Relaxed point defects in BeAl6Se4As4 (F-43m)

Each is one defect in a periodic cell, named by the atoms that it adds and removes. Nearby atoms may have rearranged, and its site needn't be the most stable one. Unless it was free, the lattice is the bulk crystal's, which may come from another functional.

Mg in place of one Al atom (Al23As16Be4MgSe16, charge +1), loosely relaxed in r2SCAN+rVV10:
60
Lattice="0 11.0571 0 -11.0571 0 0 0 0 11.0571" pbc="T T T"
Al -2.891 2.658 0.031
Al -8.307 8.258 0.03
Al -2.77 8.281 -0.001
Se -9.595 1.141 1.107
As -4.405 1.244 1.263
Se -6.899 4.201 1.327
Se -4.192 6.849 1.349
As -6.815 9.686 1.296
Se -1.327 9.731 1.31
As -9.759 6.811 1.377
As -1.575 3.8 1.729
Al -2.791 0.104 2.642
Mg -10.339 2.937 2.592
Al -8.262 11.01 2.707
Al -5.581 2.76 2.768
Al -8.211 5.613 2.837
Al -5.468 8.345 2.783
Al -0.057 8.272 2.775
Al -2.892 5.498 2.87
As -1.431 1.928 3.6
Se -6.924 1.327 4.2
Se -1.369 6.833 4.214
As -6.781 6.936 4.248
As -9.776 9.749 4.173
Se -4.109 9.807 4.19
As -4.405 4.265 4.284
Se -9.595 4.422 4.388
Al -2.791 2.886 5.424
Al -8.309 8.311 5.522
Al -2.772 8.291 5.546
Al -8.261 2.821 5.575
Be -5.599 5.594 5.598
Be -10.805 10.805 5.78
Se -4.108 1.339 6.778
As -9.775 1.355 6.836
Se -6.867 9.739 6.846
As -6.815 4.232 6.898
Se -1.327 4.218 6.855
As -4.225 6.843 6.863
Se -9.723 6.866 6.889
As -1.308 9.713 6.872
Al -5.469 2.745 8.24
Al -8.309 0.007 8.275
Al -0.057 2.753 8.313
Al -8.306 5.499 8.326
Al -2.77 5.53 8.305
Al -0.009 8.241 8.344
Al -5.542 8.284 8.301
Al -2.773 11.039 8.294
As -6.781 1.28 9.65
Se -4.192 4.179 9.737
Se -6.873 6.84 9.745
Se -9.723 9.696 9.719
As -4.225 9.722 9.743
Se -1.369 1.314 9.752
As -9.759 4.152 9.774
As -1.316 6.766 9.82
Al -8.211 2.692 10.972
Be -10.901 5.579 11.006
Be -5.6 10.987 10.992

Mg in place of one Al atom (Al47As32Be8MgSe32, charge -1), relaxed in r2SCAN+rVV10:
120
Lattice="-11.0571 0 11.0571 0 11.0571 11.0571 -11.0571 11.0571 0" pbc="T T T"
Al -2.769 2.763 0.013
Al -8.303 8.288 0.023
Al -2.767 0.023 2.761
Al -5.527 2.765 2.761
Al -0.022 2.764 2.764
Al -8.294 5.542 2.795
Al -2.769 5.52 2.765
Al -5.549 8.293 2.765
Al -8.298 11.042 2.765
As -4.226 4.225 4.218
As -6.817 6.84 4.225
As -9.757 9.748 4.219
As -12.36 12.36 4.23
Al -8.298 2.797 5.531
Al -2.767 2.767 5.511
Be -5.53 5.522 5.532
Al -13.823 8.289 5.539
Al -8.292 8.286 5.506
Al -2.773 8.298 5.546
Be -11.058 11.046 5.531
Al -8.298 13.82 5.549
As -6.827 4.222 6.842
As -4.229 6.834 6.829
As -12.371 9.755 6.836
As -9.764 12.363 6.834
Se -9.732 6.866 6.86
Se -6.872 9.722 6.864
Se -15.257 12.391 6.857
Se -12.397 15.252 6.869
Al -8.302 0.035 8.285
Al -5.548 2.766 8.293
Al -13.821 5.55 8.287
Al -8.293 5.514 8.285
Al -2.77 5.555 8.299
Al -16.574 8.296 8.29
Al -11.073 8.292 8.292
Al -5.515 8.292 8.291
Al -0.025 8.292 8.293
Al -2.772 11.044 8.286
Al -13.822 11.054 8.298
Al -8.291 11.084 8.297
Al -11.043 13.823 8.308
Al -5.548 13.821 8.292
Al -8.303 16.568 8.297
As -9.758 4.226 9.741
Se -6.866 6.862 9.724
Se -9.724 9.719 9.714
As -15.283 9.757 9.75
As -4.222 9.752 9.747
Se -12.404 12.402 9.734
As -6.815 12.364 9.748
Se -15.269 15.256 9.707
As -12.356 17.898 9.749
As -12.361 6.835 9.757
As -17.888 12.36 9.757
As -9.747 15.278 9.763
Al -8.296 2.766 11.032
Al -13.82 8.3 11.043
Al -2.77 8.285 11.036
Al -8.292 13.788 11.048
Be -11.058 5.522 11.055
Al -8.292 8.298 11.075
Be -5.528 11.043 11.054
Be -16.585 11.055 11.064
Al -13.831 13.86 11.088
Be -11.082 16.582 11.052
Se -9.678 12.304 12.297
As -12.407 15.33 12.318
As -12.369 4.227 12.362
As -9.764 6.841 12.356
Se -15.257 6.863 12.383
Se -12.411 9.735 12.402
As -6.825 9.745 12.367
As -17.898 9.755 12.361
Se -20.787 12.393 12.387
As -15.285 12.365 12.359
As -4.233 12.364 12.356
Se -17.93 15.253 12.393
Se -6.872 15.253 12.391
Se -15.276 17.931 12.384
As -9.755 17.878 12.361
Se -12.398 20.776 12.393
Al -8.297 5.559 13.819
Al -11.045 8.31 13.82
Al -5.547 8.291 13.82
Al -8.296 11.058 13.786
Al -16.566 13.822 13.82
Mg -11.037 13.818 13.819
Al -13.831 16.561 13.783
Al -11.044 19.334 13.819
Al -13.83 11.096 13.861
Se -20.78 15.252 15.246
Se -12.406 17.913 15.245
Se -15.252 20.784 15.249
Se -12.392 6.868 15.252
Se -15.272 9.711 15.251
As -9.75 9.77 15.271
As -12.398 12.316 15.333
Se -17.925 12.392 15.253
Se -6.867 12.393 15.251
As -15.278 15.282 15.276
Se -9.675 15.339 15.331
As -17.889 17.891 15.288
Al -8.302 8.3 16.558
Be -11.083 11.041 16.593
Al -13.83 13.783 16.554
Be -16.585 16.572 16.58
As -12.367 9.744 17.902
Se -15.278 12.388 17.927
As -9.758 12.369 17.87
Se -12.413 15.245 17.912
As -17.898 15.286 17.892
Se -20.783 17.923 17.916
As -15.291 17.892 17.884
Se -17.928 20.784 17.919
Al -11.046 13.821 19.332
Se -12.393 12.392 20.776
Se -15.251 15.256 20.777
Se -17.921 17.922 20.781
Se -20.777 20.781 20.774
